Relaxed surfaces of YSn5Ag2Te8 (I4/mmm)

Miller indices refer to the conventional cell with roughly a = 8.8 Å, c = 12.5 Å. A slab's termination, or an adsorbate's site, needn't be the most stable one. Unless it was free, the lattice is the bulk crystal's, which may come from another functional.

A (100) slab with H added as an adsorbate (4 Ag, 1 H, 10 Sn, 16 Te and 2 Y atoms), relaxed in r2SCAN with the first 20 atoms held:
33
Lattice="8.8424 0 0 0 12.5455 0 0 0 24.1424" pbc="T T F"
Sn 2.207 3.41 6.321
Sn 6.636 3.41 6.321
Te 2.239 6.252 6.329
Te 6.604 6.252 6.329
Ag 0 7.13 7.68
Te 0 2.736 8.183
Te 4.421 3.164 8.361
Y 4.421 6.235 8.35
Te 4.421 9.333 8.808
Te 0 9.623 8.845
Sn 4.421 12.4 8.93
Ag 0 0.035 9.042
Sn 2.211 3.136 10.821
Sn 6.632 3.136 10.821
Te 2.24 6.273 10.792
Te 6.603 6.273 10.792
Sn 2.211 9.409 10.821
Sn 6.632 9.409 10.821
Te 2.182 0 10.85
Te 6.661 0 10.85
Ag 4.42 6.902 12.364
Sn 0.001 6.128 12.721
Te 4.418 3.496 12.848
Te 0 3.091 12.851
Y 8.822 0.009 13.286
Te 8.839 9.496 13.323
H 4.391 1.846 13.36
Te 4.416 9.395 13.539
Ag 4.331 12.435 13.478
Te 6.573 0.122 15.229
Te 2.162 0.117 15.299
Sn 2.135 9.819 15.416
Sn 6.687 9.832 15.412

A (100) slab (4 Ag, 10 Sn, 16 Te and 2 Y atoms), relaxed in HSE06+D4 with the first 20 atoms held:
32
Lattice="8.8424 0 0 0 12.5455 0 0 0 24.1424" pbc="T T F"
Sn 2.207 3.41 6.321
Sn 6.636 3.41 6.321
Te 2.239 6.252 6.329
Te 6.604 6.252 6.329
Ag 0 7.13 7.68
Te 0 2.736 8.183
Te 4.421 3.164 8.361
Y 4.421 6.235 8.35
Te 4.421 9.333 8.808
Te 0 9.623 8.845
Sn 4.421 12.4 8.93
Ag 0 0.035 9.042
Sn 2.211 3.136 10.821
Sn 6.632 3.136 10.821
Te 2.24 6.273 10.792
Te 6.603 6.273 10.792
Sn 2.211 9.409 10.821
Sn 6.632 9.409 10.821
Te 2.182 0 10.85
Te 6.661 0 10.85
Ag 4.421 6.292 12.571
Te 4.421 3.329 12.737
Sn 0 6.122 12.694
Te 0 3.049 12.802
Te 0 9.416 13.175
Y 0 12.486 13.2
Te 4.421 9.033 13.307
Ag 4.421 0.711 13.647
Sn 2.229 9.658 15.187
Sn 6.613 9.658 15.187
Te 2.212 12.473 15.15
Te 6.63 12.473 15.15

A (100) slab with CO added as an adsorbate (4 Ag, 1 C, 1 O, 10 Sn, 16 Te and 2 Y atoms), relaxed in HSE06+D4 with the first 20 atoms held:
34
Lattice="8.8424 0 0 0 12.5455 0 0 0 24.1424" pbc="T T F"
Sn 2.207 3.41 6.321
Sn 6.636 3.41 6.321
Te 2.239 6.252 6.329
Te 6.604 6.252 6.329
Ag 0 7.13 7.68
Te 0 2.736 8.183
Te 4.421 3.164 8.361
Y 4.421 6.235 8.35
Te 4.421 9.333 8.808
Te 0 9.623 8.845
Sn 4.421 12.4 8.93
Ag 0 0.035 9.042
Sn 2.211 3.136 10.821
Sn 6.632 3.136 10.821
Te 2.24 6.273 10.792
Te 6.603 6.273 10.792
Sn 2.211 9.409 10.821
Sn 6.632 9.409 10.821
Te 2.182 0 10.85
Te 6.661 0 10.85
Ag 4.421 6.692 12.519
Te 4.421 2.99 12.7
Sn 0 6.127 12.686
Te 0 3.07 12.807
Ag 4.421 0.189 13.137
Te 0 9.47 13.192
Te 4.421 9.517 13.179
Y 0 12.522 13.192
C 4.421 5.938 14.568
Te 2.272 0.042 15.088
Te 6.571 0.042 15.088
Sn 2.238 9.782 15.172
Sn 6.604 9.782 15.172
O 4.421 5.7 15.666
